Relaxed structures from a DFT study of HfCl4 adsorbed on AlN(0001), with OH on three in four of the top Al atoms and H2O on the rest

They can include metastable forms and reference structures, such as a clean host or a free molecule. Learned potentials proposed many of the starting structures, and made any amorphous part.

A slab (Al48Cl4H24HfN48O12), relaxed in r2SCAN+rVV10 with the first 57 atoms held:
137
Lattice="10.7517 0 0 -5.3759 9.3113 0 0 0 32" pbc="T T F"
H 1.787 0.009 5.001
H -0.886 1.552 5
H 1.787 3.095 5.001
H 7.163 3.113 5
H 4.49 4.656 5.001
H 1.786 6.216 5.001
H 7.163 6.199 5.001
H -0.886 7.76 5.001
H 1.787 9.302 5.001
N 7.169 0.002 6.023
N 4.48 1.552 6.023
N 9.854 1.552 6.022
N 1.793 3.105 6.023
N 7.169 3.102 6.023
N -0.896 4.656 6.023
N 4.478 4.656 6.023
N -3.583 6.209 6.023
N 1.793 6.206 6.023
N -0.898 7.76 6.023
N 4.48 7.759 6.023
N -3.583 9.31 6.023
Al 3.62 0.064 6.588
Al 0.896 1.552 6.617
Al 6.199 1.552 6.587
Al 3.621 3.04 6.587
Al -1.756 3.167 6.588
Al 0.823 4.655 6.587
Al 6.272 4.655 6.618
Al -1.755 6.144 6.587
Al 3.62 6.271 6.587
Al 0.896 7.76 6.617
Al 6.199 7.759 6.587
Al 3.621 9.248 6.588
N 3.584 0 8.482
N 8.96 0 8.482
N 0.896 1.552 8.482
N 6.272 1.552 8.482
N -1.792 3.104 8.482
N 3.584 3.104 8.482
N 0.896 4.656 8.482
N 6.272 4.656 8.482
N -1.792 6.207 8.482
N 3.584 6.207 8.482
N -4.48 7.759 8.482
N 0.896 7.759 8.482
Al 1.792 0 9.071
Al 7.168 0 9.071
Al -0.896 1.552 9.071
Al 4.48 1.552 9.071
Al 1.792 3.104 9.071
Al 7.168 3.104 9.071
Al -0.896 4.656 9.071
Al 4.48 4.656 9.071
Al -3.584 6.207 9.071
Al 1.792 6.207 9.071
Al -0.896 7.759 9.071
Al 4.48 7.759 9.071
N 1.786 0 10.944
N 7.158 3.105 10.948
N 7.17 6.199 10.946
N 7.17 0 10.953
N -0.895 1.552 10.953
N 4.48 1.557 10.957
N 1.8 3.105 10.954
N -0.893 4.651 10.953
N 4.48 4.655 10.959
N 1.79 6.213 10.954
N -0.895 7.763 10.95
N 4.479 7.758 10.956
Al 3.578 0.009 11.551
Al 0.9 1.556 11.552
Al 6.272 1.552 11.582
Al 3.591 3.105 11.596
Al 8.944 3.103 11.56
Al 0.9 4.656 11.561
Al 6.271 4.654 11.585
Al -1.791 6.204 11.554
Al 3.586 6.207 11.575
Al 6.275 7.748 11.56
Al 0.897 7.767 11.564
Al 3.585 9.308 11.576
N 3.558 0.001 13.428
N 0.905 1.557 13.424
N 8.939 3.101 13.436
N 0.904 4.658 13.45
N -1.77 6.201 13.434
N -4.465 7.741 13.433
N 0.883 7.768 13.443
N 8.969 0.001 13.468
N 6.269 1.54 13.461
N 3.588 3.101 13.497
N 6.273 4.662 13.456
N 3.569 6.215 13.46
Al -0.888 1.567 14.002
Al -0.896 4.637 14.014
Al 1.781 6.216 14.024
Al -0.909 7.766 13.982
Al -3.602 9.307 14.002
Al 7.168 0.002 14.084
Al 4.481 1.531 14.091
Al 1.787 3.098 14.062
Al 7.143 3.104 14.11
Al 4.489 4.673 14.103
Al -3.565 6.188 14.075
Al 4.493 7.749 14.067
O 4.322 1.162 15.804
O -0.749 1.698 15.761
O 1.536 3.084 15.819
O 6.87 3.174 15.816
O -0.871 4.535 15.795
O 4.447 4.848 15.831
O -3.166 6.224 15.795
O 1.696 6.498 15.803
O 4.732 7.833 15.813
O -1.11 7.869 15.81
O 1.731 8.999 15.807
O -3.851 9.117 15.804
H 1.694 7.509 16.036
H -4.702 8.542 15.994
H -1.925 7.384 16.118
H -1.119 8.85 16.07
H -1.605 5.052 16.185
H 9.497 1.067 16.31
H 5.087 4.295 16.299
H 4.564 7.019 16.308
H 4.869 1.631 16.441
H 2.261 3.435 16.362
H 7.471 0.216 16.534
H 1.571 0.504 16.503
H 7.344 2.74 16.541
H 7 5.881 16.475
H 1.678 5.898 16.605
Hf -0.222 3.149 17.338
Cl 8.515 1.599 18.084
Cl 1.572 4.716 18.169
Cl 1.117 1.402 18.382
Cl -1.609 4.642 18.626

A slab (Al48Cl4H24HfN48O12), relaxed in r2SCAN+rVV10 with the first 57 atoms held:
137
Lattice="10.7517 0 0 -5.3759 9.3113 0 0 0 32" pbc="T T F"
H 1.787 0.009 5.001
H -0.886 1.552 5
H 1.787 3.095 5.001
H 7.163 3.113 5
H 4.49 4.656 5.001
H 1.786 6.216 5.001
H 7.163 6.199 5.001
H -0.886 7.76 5.001
H 1.787 9.302 5.001
N 7.169 0.002 6.023
N 4.48 1.552 6.023
N 9.854 1.552 6.022
N 1.793 3.105 6.023
N 7.169 3.102 6.023
N -0.896 4.656 6.023
N 4.478 4.656 6.023
N -3.583 6.209 6.023
N 1.793 6.206 6.023
N -0.898 7.76 6.023
N 4.48 7.759 6.023
N -3.583 9.31 6.023
Al 3.62 0.064 6.588
Al 0.896 1.552 6.617
Al 6.199 1.552 6.587
Al 3.621 3.04 6.587
Al -1.756 3.167 6.588
Al 0.823 4.655 6.587
Al 6.272 4.655 6.618
Al -1.755 6.144 6.587
Al 3.62 6.271 6.587
Al 0.896 7.76 6.617
Al 6.199 7.759 6.587
Al 3.621 9.248 6.588
N 3.584 0 8.482
N 8.96 0 8.482
N 0.896 1.552 8.482
N 6.272 1.552 8.482
N -1.792 3.104 8.482
N 3.584 3.104 8.482
N 0.896 4.656 8.482
N 6.272 4.656 8.482
N -1.792 6.207 8.482
N 3.584 6.207 8.482
N -4.48 7.759 8.482
N 0.896 7.759 8.482
Al 1.792 0 9.071
Al 7.168 0 9.071
Al -0.896 1.552 9.071
Al 4.48 1.552 9.071
Al 1.792 3.104 9.071
Al 7.168 3.104 9.071
Al -0.896 4.656 9.071
Al 4.48 4.656 9.071
Al -3.584 6.207 9.071
Al 1.792 6.207 9.071
Al -0.896 7.759 9.071
Al 4.48 7.759 9.071
N 1.789 0.002 10.946
N 7.167 0.001 10.945
N 4.485 7.755 10.943
N -0.9 1.563 10.953
N 4.48 1.552 10.956
N 1.797 3.103 10.953
N 7.17 3.111 10.959
N -0.891 4.653 10.963
N 4.473 4.65 10.954
N 1.788 6.208 10.954
N 7.17 6.196 10.95
N -0.895 7.759 10.954
Al 6.275 7.751 11.547
Al 3.582 0.005 11.56
Al 0.893 1.558 11.553
Al 6.273 1.555 11.57
Al -1.795 3.113 11.592
Al 3.584 3.097 11.597
Al 0.902 4.649 11.582
Al 6.256 4.652 11.574
Al -1.789 6.202 11.565
Al 3.584 6.209 11.565
Al 0.9 7.765 11.559
Al 3.588 9.306 11.551
N 0.886 1.544 13.416
N 6.28 1.556 13.444
N 6.235 4.661 13.446
N 3.574 6.224 13.442
N -4.458 7.742 13.424
N 0.896 7.773 13.434
N -1.811 9.305 13.446
N 3.601 9.301 13.412
N -1.793 3.123 13.508
N 3.583 3.08 13.491
N 0.909 4.649 13.473
N -1.787 6.205 13.455
Al 7.186 0.005 14.05
Al 9.86 1.54 14.012
Al 1.791 6.227 14.024
Al 7.163 6.191 14.015
Al -0.892 7.764 14.007
Al -3.602 9.307 13.98
Al 4.494 1.524 14.096
Al 1.784 3.074 14.114
Al 7.135 3.111 14.076
Al -0.874 4.674 14.101
Al 4.437 4.665 14.09
Al 4.492 7.756 14.059
O 7.48 0.174 15.752
O 4.516 1.145 15.802
O 9.688 1.268 15.775
O 1.546 2.68 15.792
O 6.907 3.431 15.801
O 4.12 4.895 15.802
O 7.091 5.881 15.8
O 1.706 6.293 15.811
O -0.787 7.76 15.79
O 4.753 7.829 15.794
O -3.855 9.266 15.8
H 8.808 0.71 15.929
H 6.988 4.795 15.941
O -0.794 4.918 15.875
H -4.715 8.744 16.021
H 1.481 0.887 16.145
H -0.847 8.71 16.087
H 2.491 5.83 16.178
H 4.738 6.989 16.269
H 5.154 1.56 16.389
H -1.087 1.946 16.536
H 7.478 3.08 16.532
H -1.154 4.208 16.512
H 4.416 4.262 16.46
H -3.116 6.244 16.533
H 1.733 9.062 16.54
H 1.661 3.259 16.555
Hf 0.052 6.38 17.231
Cl 8.985 3.016 17.881
Cl 0.967 8.287 18.349
Cl 1.309 4.75 18.425
Cl -2.043 6.489 18.387

A slab (Al48Cl4H24HfN48O12), relaxed in r2SCAN+rVV10 with the first 57 atoms held:
137
Lattice="10.7517 0 0 -5.3759 9.3113 0 0 0 32" pbc="T T F"
H 1.787 0.009 5.001
H -0.886 1.552 5
H 1.787 3.095 5.001
H 7.163 3.113 5
H 4.49 4.656 5.001
H 1.786 6.216 5.001
H 7.163 6.199 5.001
H -0.886 7.76 5.001
H 1.787 9.302 5.001
N 7.169 0.002 6.023
N 4.48 1.552 6.023
N 9.854 1.552 6.022
N 1.793 3.105 6.023
N 7.169 3.102 6.023
N -0.896 4.656 6.023
N 4.478 4.656 6.023
N -3.583 6.209 6.023
N 1.793 6.206 6.023
N -0.898 7.76 6.023
N 4.48 7.759 6.023
N -3.583 9.31 6.023
Al 3.62 0.064 6.588
Al 0.896 1.552 6.617
Al 6.199 1.552 6.587
Al 3.621 3.04 6.587
Al -1.756 3.167 6.588
Al 0.823 4.655 6.587
Al 6.272 4.655 6.618
Al -1.755 6.144 6.587
Al 3.62 6.271 6.587
Al 0.896 7.76 6.617
Al 6.199 7.759 6.587
Al 3.621 9.248 6.588
N 3.584 0 8.482
N 8.96 0 8.482
N 0.896 1.552 8.482
N 6.272 1.552 8.482
N -1.792 3.104 8.482
N 3.584 3.104 8.482
N 0.896 4.656 8.482
N 6.272 4.656 8.482
N -1.792 6.207 8.482
N 3.584 6.207 8.482
N -4.48 7.759 8.482
N 0.896 7.759 8.482
Al 1.792 0 9.071
Al 7.168 0 9.071
Al -0.896 1.552 9.071
Al 4.48 1.552 9.071
Al 1.792 3.104 9.071
Al 7.168 3.104 9.071
Al -0.896 4.656 9.071
Al 4.48 4.656 9.071
Al -3.584 6.207 9.071
Al 1.792 6.207 9.071
Al -0.896 7.759 9.071
Al 4.48 7.759 9.071
N 1.787 0.003 10.949
N 1.797 3.094 10.946
N 7.167 6.2 10.944
N 4.482 7.757 10.948
N 4.485 1.555 10.955
N 9.845 1.562 10.952
N 7.169 3.107 10.955
N -0.896 4.655 10.954
N 4.479 4.658 10.954
N 1.788 6.208 10.96
N -0.887 7.768 10.954
N 1.79 9.297 10.959
Al -1.792 6.215 11.547
Al 3.581 0.008 11.556
Al 0.882 1.556 11.559
Al 6.281 1.551 11.567
Al -1.798 3.115 11.594
Al 3.588 3.104 11.576
Al 0.9 4.641 11.554
Al 6.268 4.653 11.578
Al 3.586 6.211 11.575
Al 0.897 7.752 11.591
Al 6.273 7.751 11.555
Al 3.591 9.308 11.563
N 3.565 0.013 13.442
N 0.864 1.546 13.423
N 6.293 1.534 13.443
N 0.909 4.616 13.427
N 6.264 4.658 13.448
N -1.783 6.234 13.413
N -4.465 7.746 13.431
N 3.595 9.302 13.433
N -1.795 3.146 13.502
N 3.595 3.097 13.463
N 3.578 6.219 13.458
N 0.89 7.736 13.511
Al 1.766 0.001 13.979
Al 4.497 1.55 14.044
Al -0.864 4.704 14.021
Al -3.573 6.196 14.048
Al 1.794 6.152 14.046
Al 1.816 9.298 14.031
Al 9.834 1.558 14.075
Al 1.797 3.062 14.072
Al 7.145 3.11 14.112
Al 4.484 4.662 14.075
Al -0.925 7.771 14.05
Al 4.503 7.754 14.073
O 7.484 0.011 15.821
O 1.55 0.06 15.805
O 4.593 1.284 15.798
O 9.565 1.376 15.8
O 1.658 2.684 15.775
O 6.834 2.96 15.818
O 4.259 4.853 15.795
O -0.731 5.179 15.759
O 1.852 5.804 15.806
O -3.206 6.1 15.752
O 4.86 7.802 15.79
O -0.865 8.166 15.82
H 8.349 0.582 16.025
H -1.651 5.467 16.034
H 2.792 5.499 16.031
H -0.833 9.257 15.98
H 1.49 1.031 16.067
H -4.661 8.858 16.059
H 5.373 1.718 16.192
H 6.879 6.208 16.435
H -0.976 2.042 16.477
H 2.173 3.062 16.501
H 7.295 3.473 16.485
H 4.587 4.246 16.462
H 4.244 7.594 16.498
H -1.238 7.702 16.605
H 1.854 8.724 16.572
Hf 0.561 5.417 17.461
Cl -0.633 3.4 18.192
Cl 1.687 7.538 18.2
Cl 2.475 4.297 18.42
Cl -1.372 6.604 18.378
